Relaxed structures from a DFT study of interstitial H in amorphous Ga-Zn oxide (Ga:Zn = 1:5)

They can include metastable forms and reference structures, such as a clean host or a free molecule. Learned potentials proposed many of the starting structures, and made any amorphous part.

A periodic cell (Ga12HO78Zn60, charge +1), relaxed in r2SCAN:
151
Lattice="12.4148 0 0 0 12.4148 0 0 0 12.4148" pbc="T T T"
Ga 0.388 11.433 0.234
Zn 10.964 8.329 0.256
Zn 9.009 6.061 0.763
Zn 10.704 1.452 0.927
O 1.562 4.763 0.966
O 9.136 8.01 1.07
Zn 5.394 0.19 1.239
O 4.558 5.012 1.254
O 10.872 5.13 1.32
O 0.021 7.9 1.348
Zn 7.83 9.655 1.266
O 3.543 0.516 1.417
O 5.141 7.972 1.474
O 9.738 12.198 1.529
Zn 6.663 3.278 1.68
O 7.532 5.177 1.669
Zn 0.401 6.133 1.705
H 4.212 7.836 1.746
O 6.365 10.905 1.762
O 6.76 1.357 1.984
Zn 5.898 6.177 2.08
O 0.623 11.223 2.08
Ga 2.959 4.937 2.178
Zn 0.416 9.322 2.52
Zn 7.897 12.184 2.513
Zn 2.687 11.688 2.56
O 11.368 2.161 2.662
Ga 11.172 4.032 2.837
O 2.482 6.558 2.908
Zn 5.3 9.809 2.934
Zn 9.385 8.226 3.01
Zn 0.227 0.644 3.081
O 8.55 10.181 3.126
Zn 10.337 11.103 3.219
O 3.48 10.14 3.308
O 3.519 3.68 3.414
O 0.223 4.897 3.525
Zn 8.218 4.868 3.528
O 10.95 9.258 3.513
O 6.685 3.625 3.737
O 1.967 0.643 3.812
Zn 6.66 1.654 4.028
O 9.799 3.905 4.049
O 5.274 5.99 3.968
O 8.448 6.795 3.954
O 8.346 0.726 4.248
Ga 3.053 2.025 4.218
Zn 10.126 1.566 4.263
Zn 0.893 6.663 4.316
O 0.974 8.656 4.311
O 11.342 12.287 4.352
Ga 5.059 4.105 4.489
Zn 3.566 6.763 4.522
O 6.188 8.992 4.501
O 4.824 1.717 4.666
Zn 6.655 7.117 4.814
Zn 2.563 9.632 4.879
Zn 7.883 9.902 4.945
Ga 11.712 8.842 5.14
Zn 0.889 4.155 5.222
O 11.5 7.04 5.413
O 2.152 2.804 5.638
Zn 9.52 6.949 5.582
O 2.132 5.783 5.663
Zn 0.124 11.706 5.824
O 3.575 8.2 5.856
Zn 10.348 3.916 5.985
Zn 5.09 9.349 6.085
O 10.062 2.044 6.228
O 8.931 8.689 6.228
Zn 8.439 0.681 6.337
O 4.766 4.179 6.275
O 1.742 10.572 6.401
O 7.926 11.13 6.427
Zn 4.995 1.109 6.498
O 11.548 10.021 6.527
O 5.021 11.323 6.486
O 12.12 4.235 6.742
O 6.828 6.56 6.653
O 9.655 5.497 6.834
Zn 2.941 4.323 6.948
O 6.807 1.47 7.022
O 0.266 0.638 7.149
Zn 2.519 7.116 7.125
Zn 11.805 6.143 7.158
Zn 9.702 10.323 7.232
Zn 1.75 1.793 7.276
Zn 3.2 11.365 7.319
Zn 5.392 5.557 7.499
O 3.413 0.866 7.572
Ga 11.056 1.261 7.623
Zn 8.056 5.267 7.621
Zn 7.651 8.096 7.598
Ga 6.501 11.154 7.597
Zn 0.708 9.495 7.69
O 6.095 9.257 7.827
O 9.806 12.347 7.764
O 0.779 7.497 7.857
O 3.69 6.025 8.215
O 1.913 3.463 8.401
Zn 6.684 2.631 8.522
Zn 0.005 3.948 8.8
O 6.738 4.638 8.756
O 11.581 5.775 9.131
O 11.403 2.208 9.213
O 9.549 9.931 9.222
O 3.653 10.885 9.215
O 8.261 7.294 9.313
O 6.926 11.667 9.292
Zn 4.935 9.369 9.383
Zn 8.828 11.87 9.361
Zn 3.987 0.396 9.463
O 5.015 2.107 9.523
O 0.612 9.356 9.637
Zn 3.269 2.928 9.663
Ga 0.279 7.295 9.743
Zn 9.942 6.426 9.957
Zn 3.46 6.54 10.026
O 7.921 2.266 10.095
Zn 7.111 5.995 10.217
Zn 11.196 9.74 10.176
Zn 8.173 9.052 10.298
Zn 9.843 1.904 10.351
O 2.399 1.316 10.528
Zn 2.353 9.901 10.452
O 3.669 8.41 10.56
O 1.584 6.447 10.727
O 9.912 0.055 10.803
Zn 0.503 1.704 10.768
O 11.122 7.781 10.795
O 6.295 9.162 10.85
Zn 6.227 1.656 10.998
O 0.277 3.726 11.028
O 3.381 4.365 11.008
O 5.463 6.221 11.145
Zn 6.472 11.075 11.181
O 8.815 5.453 11.296
Zn 8.162 3.64 11.487
O 5.332 0.093 11.646
Ga 1.666 4.811 11.552
Ga 4.947 4.629 11.932
Zn 5.094 8.055 11.899
O 8.3 10.386 11.945
O 1.985 11.062 11.903
Zn 3.035 0.324 12.044
O 6.275 3.358 12.135
Zn 11.202 4.116 12.13
O 9.851 2.769 12.179
O 11.312 10.334 12.155
Ga 9.778 11.428 12.249
O 12.284 0.773 12.37

A periodic cell (Ga12HO78Zn60, charge +1), relaxed in HSE06:
151
Lattice="12.4148 0 0 0 12.4148 0 0 0 12.4148" pbc="T T T"
Ga 0.386 11.43 0.239
Zn 10.979 8.324 0.257
Zn 9.004 6.059 0.753
Zn 10.696 1.445 0.929
O 1.577 4.761 0.962
O 9.149 8.002 1.067
Zn 5.401 0.204 1.246
O 4.564 5.002 1.255
O 10.878 5.12 1.318
O 0.037 7.891 1.343
Zn 7.836 9.672 1.281
O 3.55 0.516 1.418
O 5.154 7.977 1.457
O 9.731 12.189 1.523
Zn 6.644 3.295 1.681
O 7.53 5.184 1.673
Zn 0.406 6.121 1.707
H 4.231 7.867 1.737
O 6.378 10.929 1.798
O 6.762 1.381 1.987
Zn 5.891 6.186 2.07
O 0.621 11.217 2.077
Ga 2.966 4.936 2.176
Zn 0.432 9.309 2.517
Zn 7.901 12.207 2.514
Zn 2.683 11.706 2.568
O 11.358 2.164 2.66
Ga 11.17 4.03 2.835
O 2.476 6.547 2.908
Zn 9.392 8.221 3
Zn 5.298 9.851 2.968
Zn 0.223 0.649 3.081
O 8.562 10.163 3.131
Zn 10.345 11.092 3.208
O 3.476 10.159 3.322
O 3.533 3.688 3.414
O 0.215 4.899 3.521
Zn 8.221 4.871 3.525
O 10.962 9.251 3.506
O 6.674 3.644 3.744
O 1.963 0.676 3.793
Zn 6.654 1.675 4.023
O 9.803 3.914 4.044
O 5.273 6.014 3.963
O 8.453 6.798 3.96
O 8.338 0.731 4.25
Ga 3.066 2.033 4.216
Zn 10.124 1.554 4.271
Zn 0.888 6.659 4.327
O 0.973 8.65 4.311
O 11.342 12.282 4.345
Ga 5.059 4.143 4.48
Zn 3.558 6.774 4.516
O 6.189 9.002 4.513
O 4.818 1.674 4.654
Zn 6.664 7.127 4.811
Zn 2.553 9.632 4.886
Zn 7.889 9.9 4.95
Ga 11.714 8.841 5.13
Zn 0.892 4.155 5.217
O 11.499 7.048 5.417
O 2.159 2.81 5.628
Zn 9.524 6.947 5.588
O 2.131 5.782 5.66
Zn 0.109 11.707 5.839
O 3.571 8.205 5.855
Zn 10.349 3.916 5.981
Zn 5.097 9.334 6.101
O 10.06 2.046 6.228
O 8.929 8.684 6.233
Zn 8.432 0.681 6.343
O 4.763 4.184 6.259
O 1.736 10.573 6.408
O 7.929 11.126 6.435
Zn 4.998 1.079 6.483
O 11.545 10.014 6.515
O 5.023 11.308 6.504
O 12.121 4.236 6.732
O 6.817 6.563 6.651
O 9.652 5.491 6.833
Zn 2.941 4.319 6.94
O 6.801 1.468 7.02
O 0.256 0.655 7.142
Zn 2.522 7.108 7.12
Zn 11.806 6.138 7.158
Zn 9.704 10.317 7.236
Zn 1.754 1.794 7.262
Zn 3.199 11.361 7.325
Zn 5.39 5.54 7.5
O 3.41 0.86 7.563
Ga 11.051 1.268 7.623
Zn 8.041 5.272 7.595
Zn 7.648 8.09 7.6
Ga 6.508 11.139 7.6
Zn 0.697 9.487 7.684
O 6.096 9.252 7.837
O 9.81 12.349 7.761
O 0.782 7.493 7.858
O 3.691 6.026 8.212
O 1.917 3.458 8.397
Zn 6.679 2.617 8.529
O 6.742 4.633 8.746
Zn 0.004 3.941 8.792
O 11.581 5.774 9.131
O 11.391 2.213 9.208
O 9.552 9.924 9.226
O 3.644 10.886 9.222
O 8.257 7.295 9.317
O 6.935 11.654 9.288
Zn 3.966 0.405 9.45
Zn 4.931 9.385 9.394
Zn 8.839 11.858 9.355
O 5.007 2.107 9.523
O 0.608 9.347 9.63
Zn 3.26 2.929 9.678
Ga 0.278 7.288 9.738
Zn 9.941 6.432 9.958
Zn 3.451 6.535 10.022
O 7.918 2.262 10.098
Zn 7.115 5.98 10.209
Zn 11.2 9.731 10.184
Zn 8.164 9.053 10.3
Zn 9.84 1.895 10.354
O 2.406 1.313 10.541
Zn 2.345 9.893 10.454
O 3.664 8.403 10.554
O 1.577 6.439 10.723
O 9.898 0.051 10.811
Zn 0.515 1.706 10.791
O 11.13 7.775 10.794
O 6.288 9.177 10.854
Zn 6.209 1.672 11.001
O 0.287 3.722 11.038
O 3.382 4.373 11.012
O 5.47 6.218 11.146
Zn 6.483 11.088 11.177
O 8.816 5.443 11.29
Zn 8.165 3.628 11.489
Ga 1.669 4.811 11.553
O 5.344 0.097 11.659
Ga 4.947 4.637 11.931
Zn 5.09 8.054 11.884
O 1.975 11.058 11.903
Zn 3.05 0.298 12.047
O 8.3 10.383 11.955
O 6.273 3.372 12.132
Zn 11.201 4.107 12.13
O 9.854 2.764 12.177
O 11.31 10.336 12.155
Ga 9.777 11.421 12.247
O 12.275 0.762 12.372

A periodic cell (Ga12HO78Zn60, charge +1), relaxed in r2SCAN:
151
Lattice="12.4148 0 0 0 12.4148 0 0 0 12.4148" pbc="T T T"
Zn 11.013 8.315 0.198
Ga 0.31 11.516 0.154
Zn 8.724 6.226 0.641
Zn 10.542 1.401 0.838
O 1.63 4.821 0.978
O 9.271 7.983 1.02
Zn 5.41 0.273 1.159
O 0.177 8.016 1.193
Zn 7.556 9.515 1.249
O 3.564 0.657 1.342
O 4.493 5.295 1.289
O 5.964 8.279 1.443
O 11.216 5.08 1.513
O 9.679 12.143 1.516
Zn 6.723 3.356 1.689
O 7.481 5.226 1.688
Zn 0.479 6.258 1.656
O 6.345 11.087 1.812
O 6.772 1.471 1.941
O 0.599 11.337 2
Zn 5.896 6.442 2.052
Ga 2.955 4.976 2.256
Zn 0.349 9.472 2.348
Zn 2.715 11.824 2.492
Zn 7.847 12.199 2.476
O 11.188 2.015 2.601
Zn 5.3 9.789 2.849
Ga 11.251 3.864 2.91
Zn 9.387 8.242 2.938
Zn 0.154 0.649 3.018
O 8.547 10.095 3.084
O 2.062 6.369 3.187
Zn 10.276 11.063 3.218
O 3.503 10.286 3.255
O 3.607 3.739 3.468
Zn 8.251 4.897 3.502
O 11.023 9.215 3.463
O 1.915 0.777 3.701
O 6.675 3.711 3.813
H 1.476 7.94 3.787
O 5.17 6.163 3.937
O 8.49 6.813 3.928
Zn 6.613 1.711 3.984
O 9.79 3.903 4.045
O 0.308 3.998 3.964
O 1.12 8.793 4.134
O 8.271 0.703 4.222
Zn 10.035 1.508 4.23
Ga 3.124 2.042 4.187
O 11.3 12.248 4.342
Ga 5.101 4.327 4.525
O 6.205 9.051 4.478
O 4.821 1.526 4.634
Zn 3.462 6.82 4.624
Zn 0.798 5.679 4.715
Zn 6.689 7.188 4.734
Zn 2.659 9.903 4.881
Zn 7.904 9.947 4.915
Ga 11.829 8.699 5.03
O 11.649 6.891 5.311
Zn 0.453 2.869 5.548
Zn 9.587 6.944 5.524
O 2.344 2.644 5.752
O 3.49 8.363 5.818
Zn 0.1 11.739 5.804
O 2.277 5.858 5.93
Zn 10.261 3.927 5.977
Zn 5.129 9.314 6.065
O 9.951 2.042 6.228
O 9.031 8.696 6.16
Zn 8.373 0.686 6.306
O 4.759 4.371 6.314
O 11.657 9.921 6.395
O 1.744 10.71 6.421
O 7.997 11.14 6.441
Zn 5.031 0.994 6.473
O 6.868 6.578 6.549
O 5.071 11.295 6.496
O 0.246 1.085 6.702
O 12.064 4.104 6.827
Zn 2.868 4.221 6.782
O 9.693 5.546 6.836
O 6.805 1.573 6.97
Zn 11.828 6.064 7.18
Zn 9.806 10.281 7.17
Zn 2.629 7.25 7.276
Zn 3.289 11.255 7.427
Zn 1.947 1.684 7.492
Zn 5.343 5.769 7.526
Zn 7.726 8.094 7.507
Ga 11.048 1.33 7.579
Zn 8.044 5.331 7.584
Ga 6.547 11.064 7.605
O 3.542 0.747 7.72
Zn 0.744 9.486 7.661
O 0.776 7.484 7.837
O 6.162 9.211 7.765
O 10.043 12.244 7.751
O 1.996 3.492 8.419
O 4.143 6.98 8.443
Zn 6.669 2.718 8.481
O 6.687 4.732 8.707
Zn 0.054 3.93 8.856
O 11.616 5.747 9.138
O 11.439 2.147 9.219
O 8.313 7.271 9.213
O 9.61 9.923 9.188
O 3.768 10.746 9.248
O 7.008 11.719 9.228
Zn 4.865 8.997 9.286
Zn 8.928 11.858 9.295
O 5.081 2.132 9.537
Zn 4.211 0.299 9.577
O 0.689 9.371 9.612
Zn 3.36 2.938 9.697
Ga 0.318 7.288 9.719
Zn 9.965 6.418 9.93
O 7.951 2.38 10.05
Zn 11.26 9.732 10.14
Zn 7.059 6.085 10.156
Zn 8.206 9.036 10.225
Zn 3.559 6.657 10.265
Zn 9.846 1.925 10.363
O 2.4 1.351 10.461
Zn 2.423 9.909 10.539
O 6.32 9.111 10.649
O 1.634 6.425 10.671
O 11.169 7.779 10.738
Zn 0.523 1.733 10.758
O 9.666 0.11 10.919
O 3.693 8.492 10.929
Zn 6.306 1.714 11
O 3.45 4.406 11.028
Zn 6.452 11.016 11.028
O 0.319 3.744 11.053
O 5.504 6.305 11.226
O 8.756 5.538 11.258
O 5.372 0.097 11.526
Zn 8.168 3.719 11.457
Ga 1.725 4.818 11.558
O 1.919 11.181 11.848
Zn 2.968 0.42 12.02
Ga 4.974 4.728 12.023
O 8.215 10.252 11.959
Zn 5.251 8.215 12.057
O 11.273 10.368 12.092
O 9.863 2.874 12.16
O 6.276 3.431 12.15
O 12.193 0.841 12.303
Zn 11.32 4.091 12.292
Ga 9.649 11.327 12.259

A periodic cell (Ga12HO78Zn60, charge +1), relaxed in HSE06:
151
Lattice="12.4148 0 0 0 12.4148 0 0 0 12.4148" pbc="T T T"
Zn 11.026 8.312 0.195
Ga 0.305 11.512 0.157
Zn 8.692 6.241 0.62
Zn 10.544 1.397 0.843
O 1.651 4.829 0.968
O 9.284 7.974 1.012
Zn 5.414 0.281 1.165
O 0.191 8.013 1.183
O 3.568 0.656 1.347
O 4.499 5.281 1.293
Zn 7.544 9.538 1.259
O 5.958 8.288 1.442
O 11.253 5.062 1.519
O 9.675 12.139 1.509
Zn 6.691 3.372 1.695
O 7.475 5.239 1.687
Zn 0.491 6.256 1.653
O 6.346 11.098 1.833
O 6.771 1.485 1.944
Zn 5.885 6.451 2.05
O 0.591 11.328 1.995
Ga 2.958 4.974 2.255
Zn 0.369 9.458 2.349
Zn 2.72 11.836 2.505
Zn 7.849 12.218 2.475
O 11.187 2.014 2.605
Ga 11.256 3.857 2.916
Zn 9.39 8.24 2.926
Zn 5.292 9.796 2.857
Zn 0.155 0.641 3.012
O 8.554 10.087 3.084
O 2.06 6.362 3.187
Zn 10.285 11.051 3.203
O 3.494 10.288 3.262
O 3.607 3.744 3.47
Zn 8.253 4.905 3.491
O 11.032 9.207 3.456
O 1.914 0.797 3.691
O 6.667 3.724 3.807
H 1.467 7.92 3.788
O 5.168 6.171 3.937
O 8.49 6.818 3.93
Zn 6.612 1.726 3.98
O 9.794 3.921 4.037
O 0.3 3.992 3.977
O 1.117 8.771 4.133
O 8.268 0.708 4.224
Zn 10.042 1.488 4.233
Ga 3.129 2.046 4.187
O 11.306 12.237 4.334
Ga 5.098 4.34 4.519
O 6.203 9.053 4.485
O 4.817 1.517 4.626
Zn 3.456 6.818 4.627
Zn 0.794 5.673 4.72
Zn 6.692 7.192 4.733
Zn 2.649 9.882 4.883
Zn 7.905 9.942 4.915
Ga 11.825 8.697 5.025
O 11.646 6.897 5.316
Zn 9.586 6.942 5.527
Zn 0.459 2.866 5.559
O 2.346 2.639 5.749
O 3.494 8.361 5.821
Zn 0.097 11.738 5.812
O 2.274 5.854 5.928
Zn 10.268 3.931 5.965
Zn 5.135 9.307 6.074
O 9.969 2.044 6.219
O 9.03 8.694 6.161
Zn 8.374 0.687 6.308
O 4.756 4.38 6.301
O 11.655 9.916 6.387
O 1.743 10.703 6.424
O 7.998 11.136 6.442
Zn 5.038 0.984 6.463
O 6.864 6.586 6.549
O 5.074 11.287 6.505
O 0.246 1.077 6.715
O 12.067 4.109 6.826
Zn 2.868 4.215 6.773
O 9.689 5.54 6.833
O 6.807 1.576 6.966
Zn 11.819 6.064 7.186
Zn 9.804 10.281 7.171
Zn 2.627 7.24 7.273
Zn 3.29 11.261 7.425
Zn 1.952 1.686 7.491
Zn 5.345 5.762 7.526
Zn 7.725 8.095 7.509
Ga 11.049 1.334 7.579
Zn 8.032 5.335 7.562
Ga 6.552 11.057 7.603
O 3.544 0.747 7.712
Zn 0.733 9.482 7.658
O 10.035 12.258 7.745
O 0.775 7.483 7.841
O 6.162 9.212 7.774
O 2.001 3.486 8.418
O 4.134 6.963 8.439
Zn 6.67 2.706 8.49
O 6.692 4.728 8.698
Zn 0.052 3.926 8.853
O 11.613 5.747 9.142
O 11.436 2.147 9.216
O 8.307 7.28 9.22
O 9.611 9.924 9.187
O 3.756 10.751 9.249
O 7.012 11.714 9.22
Zn 4.863 9.021 9.301
Zn 8.933 11.853 9.293
O 5.077 2.134 9.536
Zn 4.198 0.308 9.568
O 0.682 9.369 9.605
Zn 3.354 2.937 9.712
Ga 0.315 7.284 9.714
Zn 9.961 6.427 9.931
O 7.952 2.379 10.058
Zn 7.058 6.072 10.146
Zn 11.26 9.728 10.147
Zn 8.197 9.042 10.229
Zn 3.556 6.665 10.259
Zn 9.849 1.92 10.371
O 2.41 1.343 10.472
Zn 2.412 9.906 10.538
O 1.63 6.422 10.665
O 11.174 7.778 10.734
O 6.313 9.13 10.66
Zn 0.535 1.734 10.771
O 9.667 0.104 10.918
O 3.686 8.492 10.929
Zn 6.29 1.733 11.004
O 3.456 4.414 11.029
Zn 6.459 11.036 11.023
O 0.336 3.74 11.059
O 8.747 5.533 11.25
O 5.509 6.307 11.23
O 5.372 0.107 11.534
Zn 8.176 3.71 11.465
Ga 1.733 4.823 11.553
O 1.908 11.177 11.848
Zn 2.977 0.394 12.028
Ga 4.975 4.738 12.021
O 8.214 10.258 11.965
Zn 5.247 8.218 12.052
O 11.269 10.371 12.092
O 9.873 2.872 12.162
O 6.274 3.444 12.153
O 12.192 0.833 12.304
Zn 11.337 4.075 12.301
Ga 9.649 11.326 12.256

A periodic cell (Ga12HO78Zn60, charge -1), relaxed in r2SCAN:
151
Lattice="12.4148 0 0 0 12.4148 0 0 0 12.4148" pbc="T T T"
Ga 0.347 11.453 0.23
Zn 11.035 8.28 0.275
Zn 9.055 6.038 0.766
Zn 10.621 1.446 0.88
O 1.619 4.784 0.984
O 9.274 7.945 1.046
Zn 5.362 0.305 1.292
O 10.938 5.123 1.329
O 4.63 5.171 1.268
O 0.137 7.92 1.334
Zn 7.507 9.488 1.302
O 3.492 0.595 1.44
O 5.952 8.234 1.437
Zn 6.831 3.36 1.609
O 9.701 12.2 1.565
O 7.587 5.182 1.705
Zn 0.488 6.157 1.777
O 6.803 1.482 1.934
O 6.299 11.111 1.946
Zn 5.995 6.393 2.003
O 0.605 11.24 2.071
Ga 3.04 4.987 2.173
Zn 0.449 9.333 2.541
Zn 7.848 12.169 2.538
O 11.348 2.139 2.622
Zn 2.705 11.719 2.574
Ga 11.19 4.011 2.829
Zn 5.252 9.707 2.848
O 2.406 6.524 2.965
Zn 9.376 8.241 2.954
Zn 0.202 0.633 3.066
O 8.52 10.114 3.088
Zn 10.293 11.084 3.211
O 3.446 10.14 3.294
O 3.599 3.686 3.382
O 10.962 9.265 3.509
O 0.211 4.873 3.567
Zn 8.236 4.889 3.571
O 1.94 0.677 3.811
O 6.712 3.668 3.821
Zn 6.618 1.702 3.933
O 5.257 6.087 3.912
O 9.806 3.853 4.031
O 8.471 6.809 3.954
Zn 10.091 1.577 4.23
Ga 3.09 2.035 4.182
O 8.303 0.752 4.253
O 0.969 8.672 4.346
Ga 5.091 4.256 4.447
Zn 0.876 6.657 4.395
O 11.304 12.286 4.35
Zn 3.553 6.854 4.497
O 6.171 9.007 4.495
O 4.817 1.534 4.603
Zn 6.666 7.147 4.805
Zn 2.559 9.667 4.892
Zn 7.873 9.896 4.926
Ga 11.688 8.853 5.149
Zn 0.918 4.141 5.239
O 11.519 7.046 5.433
O 2.21 2.809 5.622
Zn 9.515 6.938 5.591
O 2.162 5.776 5.688
Zn 0.106 11.718 5.825
O 3.564 8.234 5.874
Zn 10.349 3.889 5.969
Zn 5.112 9.368 6.082
O 9.994 2.026 6.238
O 4.799 4.145 6.23
O 8.985 8.708 6.189
Zn 8.433 0.646 6.303
Zn 4.933 0.996 6.422
O 1.736 10.6 6.419
O 7.96 11.108 6.435
O 11.554 10.034 6.545
O 5.002 11.312 6.501
O 6.843 6.559 6.619
O 12.13 4.178 6.745
O 9.706 5.472 6.798
Zn 2.997 4.325 6.947
O 0.226 0.694 7.107
Zn 1.755 1.796 7.25
Zn 11.773 6.101 7.171
Zn 2.573 7.093 7.154
O 6.728 1.036 7.253
Zn 9.704 10.328 7.251
Zn 3.207 11.319 7.382
Zn 5.487 5.466 7.514
Zn 7.653 8.124 7.543
O 3.382 0.84 7.572
Ga 11.024 1.286 7.637
Ga 6.52 11.303 7.613
Zn 0.725 9.476 7.689
Zn 8.156 5.388 7.785
O 0.807 7.481 7.848
O 6.151 9.315 7.758
O 9.784 12.367 7.831
O 3.767 6.004 8.216
O 1.946 3.459 8.387
Zn 6.672 2.575 8.462
O 6.78 4.506 8.683
Zn 0.05 3.925 8.811
O 8.449 7.049 8.987
O 11.658 5.738 9.146
O 11.396 2.201 9.238
O 3.768 10.888 9.241
O 9.677 9.964 9.254
Zn 5.087 9.313 9.367
O 6.971 11.364 9.441
Zn 8.814 11.931 9.423
Zn 4.007 0.406 9.466
O 5.02 2.1 9.48
O 0.708 9.353 9.64
Zn 3.284 2.921 9.667
Ga 0.38 7.259 9.735
O 7.943 2.236 10.049
Zn 10.015 6.441 9.961
Zn 3.627 6.598 10.038
Zn 8.199 9.32 10.206
Zn 11.306 9.712 10.224
Zn 7.095 6.522 10.321
Zn 9.858 1.895 10.41
O 2.396 1.294 10.501
O 3.767 8.464 10.546
O 6.595 8.474 10.5
Zn 2.46 9.917 10.485
O 1.716 6.408 10.68
Zn 0.535 1.707 10.794
O 11.245 7.752 10.796
O 9.772 0.065 10.958
Zn 6.225 1.771 11.007
O 0.331 3.724 11.046
O 3.406 4.18 11.142
O 5.361 6.238 11.113
Zn 8.139 3.798 11.205
O 8.77 5.593 11.276
Zn 6.245 11.069 11.333
Ga 1.737 4.803 11.569
O 5.269 0.288 11.675
O 1.942 11.107 11.874
Zn 3.069 0.334 12.042
Ga 4.974 4.674 11.953
Zn 5.237 8.346 11.976
O 8.11 10.36 12.043
O 6.349 3.459 12.079
H 5.123 10.107 12.057
O 9.831 2.847 12.159
Zn 11.264 4.095 12.158
O 11.256 10.338 12.177
Ga 9.642 11.333 12.334
O 12.242 0.791 12.361

A periodic cell (Ga12HO78Zn60, charge -1), relaxed in HSE06:
151
Lattice="12.4148 0 0 0 12.4148 0 0 0 12.4148" pbc="T T T"
Ga 0.349 11.452 0.235
Zn 11.056 8.274 0.27
Zn 9.061 6.034 0.76
Zn 10.623 1.445 0.885
O 1.634 4.785 0.976
O 9.3 7.931 1.04
Zn 5.365 0.318 1.305
O 10.948 5.111 1.327
O 4.631 5.173 1.262
O 0.154 7.914 1.329
Zn 7.484 9.521 1.315
O 3.495 0.598 1.446
O 5.945 8.246 1.44
Zn 6.809 3.373 1.615
O 9.701 12.198 1.561
O 7.589 5.19 1.703
Zn 0.499 6.148 1.776
O 6.805 1.493 1.944
Zn 5.993 6.401 1.996
O 6.298 11.124 1.968
O 0.601 11.238 2.07
Ga 3.046 4.988 2.167
Zn 0.46 9.324 2.538
Zn 7.853 12.187 2.536
O 11.346 2.145 2.623
Zn 2.701 11.732 2.582
Ga 11.192 4.012 2.83
Zn 9.377 8.242 2.939
Zn 5.242 9.72 2.865
O 2.405 6.513 2.965
Zn 0.201 0.636 3.07
O 8.524 10.113 3.088
Zn 10.301 11.078 3.203
O 3.437 10.151 3.305
O 3.609 3.688 3.372
O 10.966 9.262 3.504
O 0.205 4.88 3.565
Zn 8.242 4.892 3.563
O 1.941 0.702 3.8
O 6.706 3.681 3.813
Zn 6.618 1.719 3.934
O 5.257 6.096 3.906
O 9.811 3.86 4.028
O 8.473 6.811 3.954
Zn 10.09 1.573 4.238
Ga 3.098 2.044 4.179
O 8.297 0.757 4.258
O 0.964 8.668 4.345
O 11.304 12.285 4.346
Ga 5.09 4.271 4.436
Zn 0.872 6.657 4.403
Zn 3.55 6.851 4.497
O 6.171 9.008 4.504
O 4.815 1.527 4.602
Zn 6.672 7.147 4.802
Zn 2.55 9.661 4.898
Zn 7.875 9.89 4.927
Ga 11.686 8.851 5.138
Zn 0.917 4.146 5.235
O 11.516 7.053 5.436
O 2.211 2.816 5.609
Zn 9.517 6.936 5.589
O 2.156 5.778 5.686
Zn 0.092 11.716 5.842
O 3.561 8.235 5.871
Zn 10.342 3.891 5.97
Zn 5.121 9.348 6.098
O 9.989 2.028 6.24
O 4.787 4.156 6.208
O 8.982 8.701 6.189
Zn 8.432 0.634 6.306
Zn 4.933 0.959 6.41
O 1.729 10.596 6.426
O 7.964 11.096 6.442
O 11.551 10.026 6.533
O 5.002 11.292 6.514
O 6.832 6.563 6.617
O 12.127 4.178 6.736
O 9.703 5.471 6.797
Zn 2.994 4.325 6.939
O 0.217 0.708 7.1
Zn 1.758 1.797 7.232
Zn 11.768 6.096 7.17
Zn 2.575 7.086 7.152
O 6.724 1.006 7.255
Zn 9.704 10.315 7.254
Zn 3.206 11.31 7.384
Zn 5.486 5.447 7.509
Zn 7.649 8.118 7.542
O 3.375 0.829 7.556
Ga 11.019 1.294 7.636
Ga 6.525 11.293 7.614
Zn 0.714 9.467 7.685
Zn 8.145 5.403 7.779
O 6.151 9.311 7.773
O 9.79 12.368 7.824
O 0.809 7.477 7.851
O 3.77 6.007 8.213
O 1.95 3.452 8.381
Zn 6.673 2.549 8.463
O 6.783 4.473 8.642
Zn 0.048 3.919 8.802
O 8.442 7.043 8.987
O 11.661 5.735 9.147
O 11.385 2.207 9.23
O 3.761 10.886 9.245
O 9.676 9.958 9.256
Zn 3.979 0.41 9.448
Zn 5.089 9.322 9.387
O 6.985 11.346 9.441
Zn 8.83 11.924 9.415
O 5.012 2.09 9.474
O 0.705 9.35 9.633
Zn 3.278 2.919 9.676
Ga 0.381 7.252 9.729
Zn 10.015 6.448 9.955
Zn 3.632 6.597 10.039
O 7.941 2.231 10.055
Zn 8.183 9.359 10.225
Zn 11.308 9.707 10.228
Zn 9.856 1.888 10.414
Zn 7.11 6.546 10.35
O 2.405 1.289 10.512
O 6.597 8.481 10.522
Zn 2.452 9.913 10.487
O 3.764 8.461 10.556
O 1.714 6.404 10.675
Zn 0.551 1.71 10.815
O 11.254 7.749 10.788
O 9.775 0.058 10.956
Zn 6.207 1.789 11.005
O 0.343 3.721 11.053
O 3.409 4.185 11.142
O 5.366 6.228 11.103
Zn 8.138 3.788 11.216
O 8.775 5.584 11.271
Zn 6.255 11.096 11.341
Ga 1.742 4.805 11.566
O 5.277 0.301 11.694
Ga 4.973 4.679 11.948
O 1.938 11.105 11.88
Zn 3.089 0.314 12.048
Zn 5.226 8.365 11.984
H 5.105 10.135 12.046
O 6.343 3.466 12.084
O 8.113 10.377 12.057
O 9.837 2.843 12.156
Zn 11.269 4.085 12.157
O 11.259 10.342 12.176
Ga 9.652 11.335 12.333
O 12.239 0.784 12.363
